Relaxed surfaces of PtSe2 (P-3m1)

Miller indices refer to the conventional cell with roughly a = 3.7 Å, c = 5.1 Å. A slab's termination, or an adsorbate's site, needn't be the most stable one. Unless it was free, the lattice is the bulk crystal's, which may come from another functional.

A (0001) slab (2 Pt and 4 Se atoms), relaxed in RPBE:
6
Lattice="3.7293 0 0 -1.8646 3.2296 0 0 0 22.1288" pbc="T T F"
Se 1.865 1.077 5.707
Pt 0 0 7.043
Se 0 2.153 8.379
Se 1.865 1.077 13.75
Pt 0 0 15.086
Se 0 2.153 16.422

A (0001) slab with C added as an adsorbate (1 C, 6 Pt and 12 Se atoms), relaxed in RPBE with the first 9 atoms held:
19
Lattice="0 6.4593 0 -5.5939 3.2296 0 0 0 22.1288" pbc="T T F"
Se -1.865 1.077 4.457
Se -3.729 4.306 4.457
Se 0 4.306 4.457
Pt 0 0 5.793
Pt -1.865 3.23 5.793
Pt -3.729 6.459 5.793
Se -3.729 2.153 7.129
Se 0 2.153 7.129
Se -1.865 5.383 7.129
Se -1.791 1.125 12.51
Se -3.505 4.177 12.455
Se -0.005 4.218 12.51
Pt -5.467 3.271 13.773
Pt -3.702 6.329 13.773
Pt -1.812 3.199 13.975
C -5.186 5.147 14.652
Se -1.769 5.461 15.165
Se -3.749 8.49 15.165
Se -0.493 2.437 16.159

A (0001) slab with O added as an adsorbate (1 O, 6 Pt and 12 Se atoms), relaxed in RPBE with the first 9 atoms held:
19
Lattice="0 6.4593 0 -5.5939 3.2296 0 0 0 22.1288" pbc="T T F"
Se -1.865 1.077 4.457
Se -3.729 4.306 4.457
Se 0 4.306 4.457
Pt 0 0 5.793
Pt -1.865 3.23 5.793
Pt -3.729 6.459 5.793
Se -3.729 2.153 7.129
Se 0 2.153 7.129
Se -1.865 5.383 7.129
Se -1.796 1.185 12.334
Se -3.638 4.455 12.334
Se -5.549 7.685 12.334
Pt -1.796 3.34 13.693
Pt -5.504 3.378 13.694
Pt -3.682 6.607 13.693
Se -1.797 5.518 14.92
Se -3.661 2.288 15.036
Se -5.525 5.518 15.036
O -1.801 5.518 16.581

A (0001) slab (6 Pt and 12 Se atoms), relaxed in RPBE with the first 9 atoms held:
18
Lattice="0 6.4593 0 -5.5939 3.2296 0 0 0 22.1288" pbc="T T F"
Se -1.865 1.077 4.457
Se -3.729 4.306 4.457
Se 0 4.306 4.457
Pt 0 0 5.793
Pt -1.865 3.23 5.793
Pt -3.729 6.459 5.793
Se -3.729 2.153 7.129
Se 0 2.153 7.129
Se -1.865 5.383 7.129
Se -3.728 4.305 12.398
Se 0 4.308 12.398
Se -1.866 7.535 12.398
Pt 0 0 13.734
Pt -1.865 3.23 13.734
Pt -3.729 6.459 13.734
Se -3.729 2.153 15.07
Se 0 2.153 15.069
Se -1.865 5.383 15.07
